Relaxed point defects in CoIr3Tc6 (P21/m)

Each is one defect in a periodic cell, named by the atoms that it adds and removes. Nearby atoms may have rearranged, and its site needn't be the most stable one. Unless it was free, the lattice is the bulk crystal's, which may come from another functional.

One Co vacancy (Co7Ir24Tc48, net moment 0.5 μB), relaxed in r2SCAN:
79
Lattice="5.4287 0 -9.4529 -13.5306 0 0.0004 13.5306 8.6015 -0.0004" pbc="T T T"
Tc -1.321 3.226 -8.67
Tc 1.391 3.224 -8.664
Tc 4.137 3.219 -8.65
Tc 6.67 3.209 -8.681
Tc 9.481 3.227 -8.691
Tc 4.137 7.533 -8.65
Tc 6.67 7.543 -8.681
Tc 9.481 7.525 -8.691
Tc 12.21 7.526 -8.671
Tc 14.922 7.528 -8.664
Ir -5.436 1.075 -7.906
Ir -2.722 1.075 -7.891
Tc 0.055 1.075 -7.905
Tc 0.05 5.376 -7.905
Co 5.434 5.376 -7.893
Ir 8.07 5.376 -7.908
Ir 10.808 5.376 -7.888
Ir 2.772 1.075 -7.826
Ir 2.782 5.376 -7.839
Ir 5.358 3.235 -6.362
Ir 5.358 7.517 -6.362
Ir -2.669 3.227 -6.289
Ir 0.061 3.227 -6.277
Co 2.707 3.229 -6.289
Tc 8.089 3.223 -6.281
Co 2.707 7.523 -6.289
Tc 8.089 7.529 -6.281
Ir 10.862 7.525 -6.29
Ir 13.591 7.525 -6.277
Tc -6.785 1.075 -5.527
Tc -4.065 1.075 -5.506
Tc -1.339 1.075 -5.49
Tc 1.444 1.075 -5.481
Tc 4.023 1.075 -5.511
Tc -1.342 5.376 -5.492
Tc 1.445 5.376 -5.488
Tc 4.024 5.376 -5.513
Tc 6.746 5.376 -5.523
Tc 9.463 5.376 -5.508
Tc 3.98 3.224 -3.961
Tc 6.765 3.226 -3.962
Tc 3.98 7.528 -3.961
Tc 6.765 7.526 -3.962
Tc -4.037 3.225 -3.946
Tc -1.323 3.227 -3.932
Tc 1.404 3.23 -3.942
Tc 1.404 7.522 -3.942
Tc 9.494 7.527 -3.946
Tc 12.207 7.525 -3.932
Ir -8.162 1.075 -3.172
Ir -5.439 1.075 -3.176
Tc -2.658 1.075 -3.164
Co 2.723 1.075 -3.169
Tc -2.668 5.376 -3.179
Co 2.721 5.376 -3.169
Ir 5.367 5.376 -3.177
Ir 8.095 5.376 -3.167
Ir 0.062 1.075 -3.11
Ir 0.06 5.376 -3.104
Ir -5.382 3.225 -1.567
Co -0.004 3.233 -1.56
Ir 2.656 3.229 -1.622
Co -0.004 7.518 -1.56
Ir 2.656 7.522 -1.622
Ir 8.149 7.527 -1.568
Ir -2.651 3.227 -1.548
Tc 5.386 3.228 -1.544
Tc 5.386 7.524 -1.544
Ir 10.88 7.525 -1.549
Tc -9.49 1.075 -0.793
Tc -6.775 1.075 -0.782
Tc -4.052 1.075 -0.768
Tc 1.321 1.075 -0.796
Tc -4.053 5.376 -0.766
Tc -1.265 5.376 -0.75
Tc 1.305 5.376 -0.773
Tc 4.038 5.376 -0.792
Tc 6.754 5.376 -0.78
Tc -1.244 1.075 -0.746
